Relaxed point defects in CaV2O6 (C2/m)

Each is one defect in a periodic cell, named by the atoms that it adds and removes. Nearby atoms may have rearranged, and its site needn't be the most stable one. Unless it was free, the lattice is the bulk crystal's, which may come from another functional.

O in place of one V atom (Ca8O49V15, charge -5), loosely relaxed in r2SCAN:
72
Lattice="-7.2383 1.7896 6.7114 -6.7992 -3.5792 -6.5285 4.6792 -8.9481 -0.061" pbc="T T T"
O -5.44 -5.644 -5.833
O -7.816 -3.527 -4.941
O -3.159 -9.079 -4.575
O -3.142 -5.402 -4.386
V -4.808 -8.966 -4.266
V -4.821 -5.42 -4.273
V -0.199 -10.767 -4.241
O -5.067 -3.591 -4.243
O -5.304 -10.7 -3.967
O -4.946 -7.246 -3.683
O -0.333 -8.894 -3.628
O -6.336 -5.487 -3.062
O -6.393 -8.945 -2.905
O -1.813 -7.199 -2.866
O -1.525 -10.709 -2.836
O -8.754 -3.374 -2.483
V -6.737 -10.709 -2.443
V -6.643 -7.082 -2.438
V -1.947 -9.07 -2.328
V -2.061 -5.452 -2.345
O -8.295 -7.146 -1.993
O 1.064 -7.085 -1.951
O -3.592 -9.146 -1.917
O -3.637 -5.306 -1.838
O -3.544 -1.911 -1.783
O -6.46 -4.224 -1.017
O -5.856 -7.158 -0.928
O -1.213 -5.532 -0.878
O -10.406 -5.175 -0.875
O -1.069 -1.644 -0.88
O -1.179 -8.902 -0.828
O -10.759 -1.779 -0.824
Ca -8.495 -3.6 -0.319
Ca -0.186 -3.628 -0.093
Ca -4.87 -8.954 0.045
Ca -9.491 -7.105 -0.006
Ca -4.918 -5.279 0.105
Ca -4.753 -1.79 0.15
Ca 0.197 -7.231 0.153
O -6.303 -3.404 0.228
Ca -13.53 -1.788 0.191
O 1.31 -5.228 0.71
O -8.034 -8.672 0.902
O -3.407 -3.621 0.912
O -3.641 -7.195 0.975
O -8.131 -5.514 1.032
O -3.612 -0.118 1.043
O -8.271 -1.68 1.079
O -1.186 -7.089 1.929
O -1.037 -3.651 2.025
O -5.823 -1.794 2.224
O -5.75 -8.906 2.264
O -5.741 -5.371 2.261
V -2.779 -7.151 2.421
V -2.675 -3.568 2.439
V -2.431 -0.002 2.431
V -7.403 -5.395 2.543
V -7.463 -1.796 2.551
O -3.033 -5.379 2.898
O -2.966 -1.84 2.855
O -7.713 -3.585 2.993
O -7.641 0.015 3.043
O -4.578 0.022 3.747
O -4.373 -7.154 3.792
O -4.228 -3.578 3.854
O -8.892 -1.79 4.006
V -4.567 -5.345 4.292
V -4.545 -1.684 4.252
O -1.591 -7.02 4.433
V -9.212 0.036 4.41
O -6.115 -1.922 4.79
O -3.715 -5.453 5.748

O in place of one V atom (Ca8O49V15, charge -2, atomic moments summing to 0.9 μB), loosely relaxed in r2SCAN:
72
Lattice="-7.2383 1.7896 6.7114 -6.7992 -3.5792 -6.5285 4.6792 -8.9481 -0.061" pbc="T T T"
O -5.49 -5.443 -5.689
O -3.093 -8.994 -4.619
O -7.942 -3.617 -4.632
O -3.147 -5.44 -4.364
V -0.114 -10.732 -4.195
V -4.717 -8.985 -4.196
V -4.843 -5.325 -4.126
O -4.962 -3.567 -3.895
O -5.069 -10.806 -3.727
O -0.274 -8.86 -3.659
O -5.003 -7.273 -3.714
O -1.544 -10.596 -2.851
O -1.73 -7.122 -2.86
O -6.287 -5.541 -2.902
O -6.359 -9.021 -2.831
V -1.982 -8.976 -2.399
V -6.611 -7.176 -2.378
V -2.053 -5.368 -2.4
V -6.629 -10.751 -2.321
O -3.653 -9.034 -2.081
O -8.276 -7.187 -2.055
O -3.65 -5.288 -1.894
O -3.59 -1.846 -1.918
O -8.307 -3.617 -1.73
O -6.991 -3.619 -1.709
O -1.194 -5.347 -0.932
O -1.133 -1.747 -0.91
O -1.314 -8.867 -0.832
O -5.915 -7.199 -0.823
O -10.578 -5.296 -0.744
O -10.563 -1.856 -0.739
O -6.467 -3.613 -0.408
Ca -4.921 -1.807 -0.065
Ca -4.687 -8.935 0.015
Ca -9.337 -7.152 -0.011
Ca -0.013 -7.151 -0.027
Ca -4.851 -5.358 0.036
Ca 0.063 -3.603 -0.049
Ca -13.864 -1.782 0.224
Ca -9.325 -3.578 0.37
O 1.106 -9.031 0.789
O 1.283 -5.41 0.829
O -3.496 -7.119 0.917
O -3.593 -3.552 0.946
O -8.08 -8.831 0.99
O -8.122 -5.456 1.025
O -8.139 -1.689 1.034
O -1.115 -3.612 1.899
O -1.077 -7.124 2.002
O -5.701 -5.288 2.146
O -5.717 -1.799 2.099
O -5.69 -8.859 2.17
V -2.732 -0.033 2.313
V -2.698 -7.138 2.403
V -2.708 -3.574 2.389
V -7.342 -5.369 2.523
V -7.338 -1.762 2.521
O -2.968 -5.358 2.909
O -7.666 -3.541 2.922
O -2.943 -1.797 2.928
O -7.587 0.04 3.001
O -4.304 -7.142 3.765
O -4.23 -3.569 3.846
O -8.95 -1.757 3.845
O -4.283 -0.017 3.75
V -4.539 -5.375 4.273
V -4.522 -1.774 4.271
V -9.221 0.009 4.342
O -1.466 -7.152 4.578
O -6.17 -1.799 4.612
O -6.165 -5.306 4.67
O -3.748 -5.432 5.765

O in place of one V atom (Ca8O49V15, charge -4, atomic moments summing to 0.9 μB), loosely relaxed in r2SCAN:
72
Lattice="-7.2383 1.7896 6.7114 -6.7992 -3.5792 -6.5285 4.6792 -8.9481 -0.061" pbc="T T T"
O -5.555 -5.624 -5.779
O -7.749 -3.499 -4.791
O -3.17 -9.074 -4.564
V -4.756 -5.441 -4.296
V -0.155 -10.801 -4.227
V -4.814 -8.965 -4.246
O -4.971 -3.619 -4.176
V -9.188 -3.561 -3.997
O -5.245 -10.695 -3.858
O -4.935 -7.234 -3.668
O -0.274 -8.892 -3.65
O -6.333 -5.471 -2.997
O -1.519 -10.715 -2.882
O -6.352 -8.95 -2.833
O -1.811 -7.204 -2.847
V -6.689 -10.715 -2.397
V -6.645 -7.054 -2.426
V -2.01 -5.468 -2.388
O -8.754 -3.441 -2.355
V -1.911 -9.091 -2.324
O -3.661 -5.264 -2.114
O -8.307 -7.131 -1.981
O -3.533 -9.151 -1.862
O -3.587 -1.937 -1.811
O -5.85 -7.113 -0.908
O -10.511 -5.234 -0.868
O -1.124 -1.637 -0.909
O -1.088 -8.958 -0.847
O -1.326 -5.517 -0.846
O -10.691 -1.845 -0.776
O -6.733 -4.425 -0.747
Ca -8.949 -3.562 -0.141
Ca -0.225 -3.619 -0.082
O -6.301 -3.318 -0.118
Ca -9.47 -7.12 0.018
Ca -4.716 -5.305 -0.039
Ca -4.879 -8.927 0.056
Ca 0.205 -7.227 0.084
Ca -13.618 -1.792 0.197
Ca -4.582 -1.73 0.258
O 1.265 -5.246 0.743
O -8.014 -8.722 0.923
O -3.362 -3.644 0.913
O 1.167 -8.976 1.006
O -3.61 -7.166 0.957
O -8.25 -5.463 1.087
O -8.247 -1.673 1.104
O -1.165 -7.064 1.912
O -5.77 -5.284 2.044
O -10.366 -3.675 2.003
O -1.007 -3.655 2.067
O -5.799 -1.852 2.206
O -5.696 -8.905 2.274
V -2.749 -7.139 2.411
V -7.375 -5.41 2.525
V -2.647 -3.559 2.468
V -7.44 -1.766 2.574
O -2.973 -1.837 2.83
O -3.018 -5.378 2.925
O -7.73 -3.579 3
O -7.602 0.037 3.043
O -4.576 0.01 3.743
O -4.39 -7.139 3.767
O -4.234 -3.581 3.828
O -8.891 -1.778 3.975
V -4.606 -1.705 4.227
V -4.548 -5.349 4.281
V -9.257 0.036 4.369
O -1.54 -7.01 4.47
O -6.192 -5.272 4.641
O -6.195 -1.911 4.738
O -3.776 -5.446 5.777

Ca in place of one O atom (Ca9O47V16, charge +2, atomic moments summing to 1.9 μB), loosely relaxed in r2SCAN:
72
Lattice="-7.2383 1.7896 6.7114 -6.7992 -3.5792 -6.5285 4.6792 -8.9481 -0.061" pbc="T T T"
O -5.299 -5.393 -5.604
O -3.097 -9.036 -4.451
V -4.752 -8.987 -4.192
O -3.078 -5.414 -4.22
V -4.745 -5.425 -3.968
O -5.213 -10.712 -3.809
O -4.95 -3.515 -3.773
O -4.995 -7.228 -3.642
O -7.987 -3.498 -3.344
O -1.451 -10.59 -2.852
O -6.453 -8.958 -2.923
O -1.785 -7.126 -2.849
O -6.351 -5.47 -2.783
V -6.358 -3.435 -2.584
V -6.77 -10.715 -2.478
V -1.997 -8.874 -2.376
V -6.584 -7.262 -2.305
V -2.032 -5.345 -2.322
O -3.619 -9.064 -2.01
O -3.685 -5.264 -1.929
O -3.558 -1.794 -1.942
O -8.215 -7.209 -1.772
Ca -8.304 -5.003 -1.547
O -6.01 -10.679 -0.961
O -1.256 -8.859 -0.856
O -5.764 -7.244 -0.852
O -10.522 -5.299 -0.9
O -6.196 -3.621 -0.888
O -1.12 -1.758 -0.88
O -1.237 -5.378 -0.842
Ca 0.126 -7.156 -0.015
Ca -4.835 -1.812 0.003
Ca -4.54 -8.994 0.055
Ca -4.646 -5.362 0.088
Ca -0.017 -3.583 0.074
Ca -13.847 -1.829 0.122
Ca -9.616 -7.261 0.155
Ca -10.092 -3.447 0.396
O 1.422 -5.306 0.768
O -8.38 -5.19 0.846
O -3.295 -0.128 0.807
O -8.117 -8.906 0.931
O -3.405 -7.155 0.895
O -3.453 -3.516 0.898
O -8.185 -1.949 0.991
O -5.909 -5.212 1.934
O -1.021 -7.147 2.009
O -5.682 -8.871 2.054
O -1.065 -3.607 2.1
O -5.736 -1.863 2.176
V -7.505 -5.254 2.336
V -7.303 -8.775 2.401
V -2.661 -7.178 2.395
V -2.713 -3.606 2.402
V -2.9 -0.024 2.429
V -7.413 -1.822 2.481
O -7.632 -7.017 2.824
O -3.016 -5.379 2.872
O -7.627 -0.028 2.901
O -2.909 -1.87 3.027
O -7.666 -3.575 3.062
O -4.295 -7.193 3.703
O -4.36 -0.029 3.66
O -4.315 -3.637 3.828
O -8.94 -1.776 3.857
V -4.671 -1.886 4.173
V -4.551 -5.47 4.284
V -9.189 0 4.361
O -1.605 -7.164 4.453
O -6.173 -5.438 4.6
O -6.23 -1.818 4.712
O -3.821 -5.534 5.806

Ca in place of one O atom (Ca9O47V16, charge +4), loosely relaxed in r2SCAN:
72
Lattice="-7.2383 1.7896 6.7114 -6.7992 -3.5792 -6.5285 4.6792 -8.9481 -0.061" pbc="T T T"
O -5.321 -5.372 -5.647
O -3.18 -8.912 -4.496
O -3.077 -5.424 -4.288
O -7.906 -3.614 -4.347
V -0.038 -10.712 -4.195
V -4.806 -8.915 -4.121
V -4.74 -5.396 -4.044
O -0.421 -8.925 -3.772
O -5.098 -7.153 -3.607
O -5.054 -3.576 -3.634
O -5.004 -10.715 -3.485
O -1.724 -10.782 -2.899
V -6.887 -3.56 -2.908
O -6.451 -8.902 -2.755
O -6.33 -5.31 -2.752
O -1.672 -7.158 -2.623
V -6.796 -10.639 -2.331
V -1.989 -8.957 -2.329
V -2.107 -5.318 -2.323
V -6.622 -7.115 -2.2
O -3.695 -1.737 -2.117
O -3.604 -8.968 -1.94
O -8.248 -7.062 -1.891
O -3.741 -5.335 -1.933
O -7.906 -3.593 -1.577
O -1.17 -9.142 -0.87
O -6.134 -10.672 -0.789
O -10.683 -5.522 -0.808
O -1.415 -5.227 -0.772
O -1.396 -1.718 -0.843
O -5.855 -7.11 -0.707
Ca -0.225 -7.074 -0.166
Ca 0.069 -3.543 -0.056
Ca -4.67 -9.079 0.068
Ca -4.099 -1.521 0.078
Ca -9.284 -7.159 0.187
Ca -9.993 -3.614 0.206
Ca -13.984 -1.797 0.177
Ca -4.149 -5.71 0.265
Ca -6.707 -3.61 0.369
O -3.594 -3.583 0.776
O 1.275 -8.545 0.874
O -3.092 -7.52 0.901
O 1.201 -5.398 0.938
O -8.078 -8.989 1.04
O -8.311 -5.143 1.141
O -8.306 -2.054 1.116
O -5.85 -1.944 1.807
O -5.864 -5.238 1.866
O -1.169 -3.447 1.923
O -5.654 -8.938 2.119
O -0.861 -7.171 2.164
V -2.777 -3.591 2.269
V -2.515 -7.263 2.47
V -2.904 0.142 2.485
V -7.392 -5.365 2.589
O -3.002 -5.414 2.624
V -7.366 -1.826 2.556
O -3.147 -1.711 2.667
O -7.563 -0.08 3.044
O -7.593 -3.588 3.133
O -4.229 -7.175 3.671
O -4.229 -3.618 3.667
O -4.265 0.009 3.83
O -9.018 -1.774 3.899
V -4.484 -5.414 4.212
V -4.541 -1.868 4.186
V -9.273 0.011 4.295
O -1.649 -7.152 4.514
O -6.126 -5.426 4.549
O -6.191 -1.826 4.476
O -3.725 -5.381 5.698

Ca in place of one O atom (Ca9O47V16, charge +3, atomic moments summing to 1 μB), loosely relaxed in r2SCAN:
72
Lattice="-7.2383 1.7896 6.7114 -6.7992 -3.5792 -6.5285 4.6792 -8.9481 -0.061" pbc="T T T"
O -5.392 -5.36 -5.651
O -3.181 -8.922 -4.503
O -3.092 -5.418 -4.351
O -7.887 -3.602 -4.294
V -0.05 -10.724 -4.195
V -4.811 -8.942 -4.127
V -4.752 -5.411 -4.074
O -0.408 -8.926 -3.793
O -5.098 -7.16 -3.627
O -5.055 -3.581 -3.614
O -5.043 -10.65 -3.447
O -1.702 -10.747 -2.894
V -6.883 -3.56 -2.898
O -6.319 -5.337 -2.765
O -6.475 -8.873 -2.736
O -1.664 -7.156 -2.679
V -2.096 -5.34 -2.352
V -6.76 -10.622 -2.318
V -1.979 -8.974 -2.334
V -6.605 -7.097 -2.182
O -3.698 -1.746 -2.12
O -3.73 -5.374 -1.962
O -3.586 -8.937 -1.926
O -8.23 -7.033 -1.88
O -7.816 -3.579 -1.494
O -1.152 -9.109 -0.868
O -6.118 -10.664 -0.766
O -10.666 -5.526 -0.82
O -1.412 -5.24 -0.799
O -1.4 -1.752 -0.837
O -5.832 -7.11 -0.682
Ca -0.199 -7.065 -0.136
Ca 0.085 -3.558 -0.057
Ca -4.662 -9.079 0.075
Ca -9.872 -3.613 0.14
Ca -4.096 -1.483 0.067
Ca -9.281 -7.159 0.188
Ca -4.127 -5.756 0.245
Ca -6.588 -3.598 0.446
O 1.309 -8.533 0.824
O -3.779 -3.595 0.757
O -3.099 -7.545 0.943
O 1.192 -5.399 0.923
O -8.101 -9.007 1.044
O -8.267 -5.159 1.113
O -8.269 -2.019 1.109
O -1.271 -3.48 1.83
O -5.831 -5.286 1.909
O -5.824 -1.868 1.852
O -5.666 -8.949 2.114
O -0.863 -7.156 2.16
V -2.867 -3.574 2.225
V -2.507 -7.236 2.504
V -2.934 0.136 2.466
V -7.39 -5.372 2.584
O -3.03 -5.421 2.625
V -7.363 -1.802 2.569
O -3.175 -1.773 2.663
O -7.575 -3.581 3.11
O -7.576 -0.073 3.076
O -4.247 -7.183 3.705
O -4.267 -3.632 3.668
O -9.027 -1.784 3.88
O -4.259 0.006 3.864
V -4.512 -5.42 4.212
V -4.549 -1.86 4.18
V -9.274 -0.003 4.299
O -1.635 -7.153 4.511
O -6.201 -1.827 4.493
O -6.15 -5.431 4.57
O -3.729 -5.365 5.688
Ca -7.234 1.781 6.705

Ca in place of one O atom (Ca9O47V16, charge +1, atomic moments summing to 2.8 μB), loosely relaxed in r2SCAN:
72
Lattice="-7.2383 1.7896 6.7114 -6.7992 -3.5792 -6.5285 4.6792 -8.9481 -0.061" pbc="T T T"
O -5.292 -5.404 -5.617
O -3.064 -9.03 -4.449
V -4.72 -8.978 -4.205
O -3.08 -5.375 -4.249
V -4.735 -5.418 -3.97
O -5.189 -10.687 -3.823
O -5.018 -3.507 -3.842
O -4.966 -7.216 -3.662
O -8.008 -3.493 -3.264
O -6.429 -8.939 -2.965
O -1.441 -10.593 -2.836
O -1.82 -7.121 -2.828
O -6.353 -5.471 -2.784
V -6.358 -3.448 -2.57
V -6.755 -10.693 -2.479
V -1.992 -8.874 -2.359
V -6.575 -7.263 -2.313
V -2.026 -5.336 -2.319
O -3.615 -9.088 -2.003
O -3.694 -5.231 -1.958
O -3.535 -1.817 -1.9
O -8.186 -7.24 -1.747
Ca -8.341 -5.039 -1.528
O -6.052 -10.61 -0.925
O -5.723 -7.253 -0.875
O -10.473 -5.279 -0.911
O -6.157 -3.632 -0.878
O -1.084 -1.724 -0.878
O -1.257 -8.858 -0.836
O -1.256 -5.366 -0.828
Ca 0.157 -7.153 -0.027
Ca -4.834 -1.817 0.034
Ca -4.532 -9.011 0.074
Ca -9.809 -7.244 0.063
Ca -4.623 -5.373 0.082
Ca 0.006 -3.566 0.088
Ca -13.745 -1.807 0.098
Ca -10.159 -3.472 0.334
O 1.486 -5.3 0.733
O -8.171 -8.812 0.919
O -3.398 -7.175 0.869
O -8.387 -5.207 0.875
O -3.469 -3.528 0.912
O -3.343 -0.126 0.85
O -8.17 -1.971 1.006
O -5.914 -5.208 1.906
O -5.727 -8.879 2.036
O -1.008 -7.144 1.975
O -1.078 -3.618 2.11
O -5.719 -1.906 2.213
V -7.502 -5.261 2.343
V -7.346 -8.746 2.38
V -2.647 -7.189 2.372
V -2.73 -3.615 2.422
V -7.413 -1.835 2.505
V -2.902 -0.02 2.467
O -3.009 -5.419 2.844
O -7.611 -7.007 2.884
O -7.611 -0.036 2.877
O -2.921 -1.88 3.005
O -7.676 -3.592 3.088
O -4.305 -7.218 3.664
O -4.331 0.041 3.702
O -4.211 -3.715 3.921
O -8.939 -1.771 3.852
V -4.756 -1.865 4.11
V -4.537 -5.476 4.29
O -1.6 -7.145 4.415
V -9.174 0.017 4.374
O -6.17 -5.437 4.59
O -6.306 -1.818 4.714
O -3.841 -5.641 5.834

Ca in place of one V atom (Ca9O48V15, charge -3), loosely relaxed in r2SCAN:
72
Lattice="-7.2383 1.7896 6.7114 -6.7992 -3.5792 -6.5285 4.6792 -8.9481 -0.061" pbc="T T T"
O -5.553 -5.498 -5.734
O -3.161 -9.043 -4.645
O -7.802 -3.588 -4.548
V -0.08 -10.741 -4.28
V -4.779 -8.986 -4.233
V -4.759 -5.427 -4.244
O -4.941 -3.586 -3.95
O -5.179 -10.717 -3.76
O -4.927 -7.252 -3.712
O -1.561 -10.534 -3.021
O -6.276 -5.569 -2.956
O -1.739 -7.147 -2.942
O -6.39 -8.964 -2.839
V -1.899 -8.924 -2.381
V -6.641 -7.183 -2.369
V -2.012 -5.4 -2.382
V -6.736 -10.734 -2.343
Ca -6.704 -3.57 -2.319
O -8.875 -3.563 -2.17
O -3.54 -9.008 -1.996
O 1.028 -7.118 -1.976
O -3.653 -5.341 -2.048
O -8.282 -7.155 -1.938
O -3.644 -1.847 -1.945
O -1.143 -8.904 -0.87
O -5.861 -7.176 -0.856
O -1.285 -5.479 -0.868
O -10.626 -5.307 -0.765
O -10.637 -1.789 -0.775
O -1.238 -1.737 -0.849
O -6.001 -3.544 -0.314
Ca -4.697 -8.924 0.01
Ca -9.398 -7.128 0.028
Ca -4.792 -5.278 0.05
Ca -9.194 -3.554 0.046
Ca -0.155 -3.631 0.006
Ca 0.139 -7.258 0.154
Ca -4.728 -1.852 0.171
Ca -13.92 -1.787 0.219
O 1.227 -5.324 0.794
O -8.026 -8.837 0.901
O -8.068 -5.408 0.938
O -3.335 -3.636 0.95
O -3.483 -7.156 0.982
O -8.132 -1.692 1.042
O -3.526 -0.089 1.136
O -5.653 -8.867 2.142
O -1.088 -7.11 2.084
O -10.359 -3.656 2.084
O -1.013 -3.626 2.11
O -5.682 -5.285 2.191
O -5.751 -1.807 2.25
V -2.719 -7.136 2.476
V -7.334 -5.351 2.46
V -2.659 -3.583 2.493
V -7.396 -1.766 2.558
V -2.544 -0.026 2.616
O -3.019 -1.866 2.941
O -7.484 -7.061 2.964
O -2.982 -5.376 2.982
O -7.687 -3.556 2.976
O -7.622 0.022 3.068
O -4.341 -7.152 3.812
O -4.575 0.002 3.815
O -4.288 -3.599 3.872
O -8.963 -1.785 3.901
V -4.593 -5.349 4.321
V -4.652 -1.745 4.286
V -9.267 0.023 4.366
O -1.566 -7.04 4.597
O -6.265 -1.896 4.737
O -3.802 -5.422 5.821

Ca in place of one V atom (Ca9O48V15, charge -2, atomic moments summing to 0.8 μB), loosely relaxed in r2SCAN:
72
Lattice="-7.2383 1.7896 6.7114 -6.7992 -3.5792 -6.5285 4.6792 -8.9481 -0.061" pbc="T T T"
O -5.529 -5.508 -5.707
O -3.169 -9.042 -4.593
O -7.795 -3.559 -4.499
V -0.092 -10.736 -4.273
V -4.789 -8.971 -4.19
V -4.787 -5.418 -4.188
O -4.983 -3.581 -3.925
O -5.171 -10.694 -3.676
O -4.934 -7.245 -3.645
O -1.522 -10.534 -2.969
O -1.752 -7.144 -2.931
O -6.286 -5.552 -2.906
O -6.414 -8.956 -2.792
V -6.785 -10.742 -2.359
V -1.885 -8.913 -2.355
V -2.033 -5.391 -2.397
V -6.646 -7.18 -2.317
Ca -6.767 -3.557 -2.33
O 1.046 -7.118 -2.052
O -8.897 -3.573 -2.12
O -3.673 -5.297 -2.021
O -3.507 -9.024 -1.925
O -8.292 -7.145 -1.914
O -3.639 -1.876 -1.923
O -1.077 -8.905 -0.87
O -1.298 -5.459 -0.881
O -1.223 -1.725 -0.876
O -5.855 -7.153 -0.808
O -10.692 -5.382 -0.79
O -10.766 -1.786 -0.75
O -5.818 -3.538 -0.297
Ca -4.742 -8.975 0.023
Ca -0.147 -3.618 -0.003
Ca 0.14 -7.187 0.087
Ca -9.401 -7.132 0.069
Ca -4.54 -5.422 0.118
Ca -9.509 -3.574 0.06
Ca -13.905 -1.79 0.228
Ca -4.486 -1.712 0.252
O 1.23 -5.303 0.831
O -8.027 -8.849 0.902
O -8.142 -5.304 0.902
O -3.249 -3.625 0.896
O -3.429 -7.256 0.964
O -8.172 -1.8 1.003
O 1.204 -8.903 1.077
O -1.05 -7.105 2.069
O -5.724 -5.245 2.061
O -0.984 -3.618 2.135
O -5.66 -8.902 2.166
O -10.37 -3.642 2.189
O -5.765 -1.838 2.167
V -7.36 -5.335 2.408
V -2.676 -7.176 2.472
V -2.633 -3.578 2.473
V -7.409 -1.797 2.513
V -2.545 0.006 2.655
O -7.502 -7.045 2.894
O -2.999 -5.39 2.908
O -3.026 -1.85 2.875
O -7.681 -3.564 2.991
O -7.613 -0.012 3.032
O -4.352 -7.165 3.767
O -4.28 -3.608 3.801
O -4.574 -0.012 3.797
O -8.966 -1.786 3.877
V -4.677 -1.783 4.241
V -4.567 -5.366 4.285
V -9.268 0.015 4.345
O -1.635 -7.071 4.536
O -6.29 -1.91 4.678
O -3.798 -5.42 5.791

V in place of one O atom (Ca8O47V17, charge +1, atomic moments summing to 1.8 μB), loosely relaxed in r2SCAN:
72
Lattice="-7.2383 1.7896 6.7114 -6.7992 -3.5792 -6.5285 4.6792 -8.9481 -0.061" pbc="T T T"
O -5.68 -5.283 -5.732
O -3.102 -8.998 -4.539
V -0.062 -10.599 -4.218
V -4.738 -9.015 -4.16
V -5.086 -5.5 -4.176
O -3.459 -4.817 -4.247
O -7.801 -3.566 -4.174
O -0.334 -8.87 -3.763
O -5.098 -10.754 -3.715
O -4.974 -7.195 -3.676
O -1.661 -10.741 -2.931
O -1.744 -7.173 -2.939
O -6.503 -5.423 -2.948
O -6.42 -8.952 -2.83
O -1.82 -3.636 -2.701
V -3.806 -3.841 -2.601
V -6.892 -3.563 -2.493
V -1.996 -8.98 -2.436
V -6.75 -7.196 -2.352
V -6.741 -10.726 -2.343
V -1.766 -5.47 -2.244
O -3.753 -1.975 -2.211
O 0.992 -7.136 -2.05
O -3.629 -9.004 -2.05
O -8.371 -7.193 -1.972
O -3.528 -5.453 -1.745
O -8.164 -3.536 -1.469
O -5.383 -3.719 -1.393
O -1.218 -8.925 -0.935
O -5.989 -7.151 -0.846
O -10.609 -1.804 -0.806
O -1.333 -1.753 -0.837
O -1.068 -5.469 -0.741
O -10.677 -5.34 -0.69
Ca 0.028 -3.561 -0.06
Ca -4.693 -1.82 -0.114
Ca -4.678 -8.95 -0.001
Ca 4.482 -8.885 -0.017
Ca 0.125 -7.234 0.099
Ca -9.306 -7.147 0.121
Ca -4.773 -5.397 0.137
Ca -9.568 -3.517 0.375
O -3.292 -0.119 0.846
O 1.302 -5.345 0.872
O -3.46 -3.547 0.927
O -3.442 -7.179 0.959
O -8.112 -5.276 1.006
O -8.182 -9.033 1.059
O -8.178 -1.778 1.085
O -1.037 -3.588 2.02
O -5.707 -1.762 1.963
O -5.674 -9.026 2.073
O -1.038 -7.171 2.107
O -5.699 -5.291 2.182
V -2.671 -3.573 2.416
V -2.776 -0.042 2.437
V -2.685 -7.112 2.456
V -7.344 -5.314 2.508
V -7.27 -1.757 2.508
O -2.95 -5.342 2.902
O -7.614 -3.531 3.036
O -2.93 -1.811 3.007
O -7.611 -0.003 3.04
O -4.281 -0.01 3.728
O -4.3 -7.089 3.762
O -4.311 -3.551 3.773
V -4.618 -5.337 4.261
V -4.537 -1.799 4.289
V -9.119 0.046 4.293
O -6.212 -1.761 4.536
O -1.552 -7.152 4.632
O -3.855 -5.291 5.77

V in place of one O atom (Ca8O47V17, charge +3, atomic moments summing to 1.9 μB), loosely relaxed in r2SCAN:
72
Lattice="-7.2383 1.7896 6.7114 -6.7992 -3.5792 -6.5285 4.6792 -8.9481 -0.061" pbc="T T T"
O -5.68 -5.291 -5.745
O -3.086 -9.011 -4.395
V -0.415 -10.522 -4.328
O -3.466 -4.89 -4.321
O -7.798 -3.582 -4.263
V -5.086 -5.528 -4.21
V -4.754 -9.025 -4.145
O -5.099 -10.798 -3.71
O -4.972 -7.218 -3.707
O -1.739 -10.747 -3.039
O -6.512 -5.415 -2.968
O -6.405 -8.971 -2.876
O -1.796 -7.196 -2.896
V -3.78 -3.65 -2.825
V -6.843 -3.599 -2.528
V -6.729 -10.738 -2.377
V -2.1 -8.916 -2.384
V -6.788 -7.218 -2.364
V -1.67 -5.452 -2.26
O -8.381 -7.235 -1.9
O -3.479 -1.97 -1.897
O -3.662 -9.012 -1.838
O -3.413 -5.145 -1.82
O -8.131 -3.557 -1.524
O -5.354 -3.62 -1.538
O -1.143 -8.99 -0.995
O -5.944 -7.145 -0.912
O -0.97 -5.515 -0.758
O -10.714 -1.814 -0.795
O -1.101 -1.773 -0.789
O -10.771 -5.215 -0.745
Ca 0.252 -7.288 -0.038
Ca -4.642 -5.417 0
Ca 0.078 -3.642 0.029
Ca -4.773 -1.867 0
Ca -9.639 -7.058 0.065
Ca -4.883 -8.967 0.169
Ca -9.561 -3.501 0.355
O -8.284 -8.804 0.837
O 1.447 -5.407 0.822
O -3.291 -0.179 0.875
O -3.561 -7.221 1.003
O -8.281 -5.343 1.02
O -3.435 -3.556 0.964
O -8.163 -1.73 1.046
O -1.066 -7.128 1.906
O -5.772 -5.202 1.933
O -1.037 -3.64 2.096
O -5.711 -1.786 2.079
O -10.795 -0.554 2.317
V -2.646 -7.133 2.413
V -7.354 -5.296 2.425
V -2.736 -0.078 2.435
V -2.683 -3.594 2.453
V -7.328 -1.745 2.504
O -7.436 -7.103 2.899
O -3.022 -5.376 2.93
O -7.657 -3.543 2.963
O -2.911 -1.796 3.015
O -7.613 0.023 3.039
O -4.321 -0.002 3.66
O -4.372 -7.172 3.824
O -4.285 -3.551 3.831
O -8.963 -1.756 3.918
V -4.615 -5.337 4.235
V -4.637 -1.762 4.244
V -9.026 0.073 4.425
O -1.581 -7.135 4.466
O -6.275 -5.323 4.455
O -6.283 -1.785 4.563
O -4.034 -5.372 5.809
Ca -2.618 -7.058 6.598
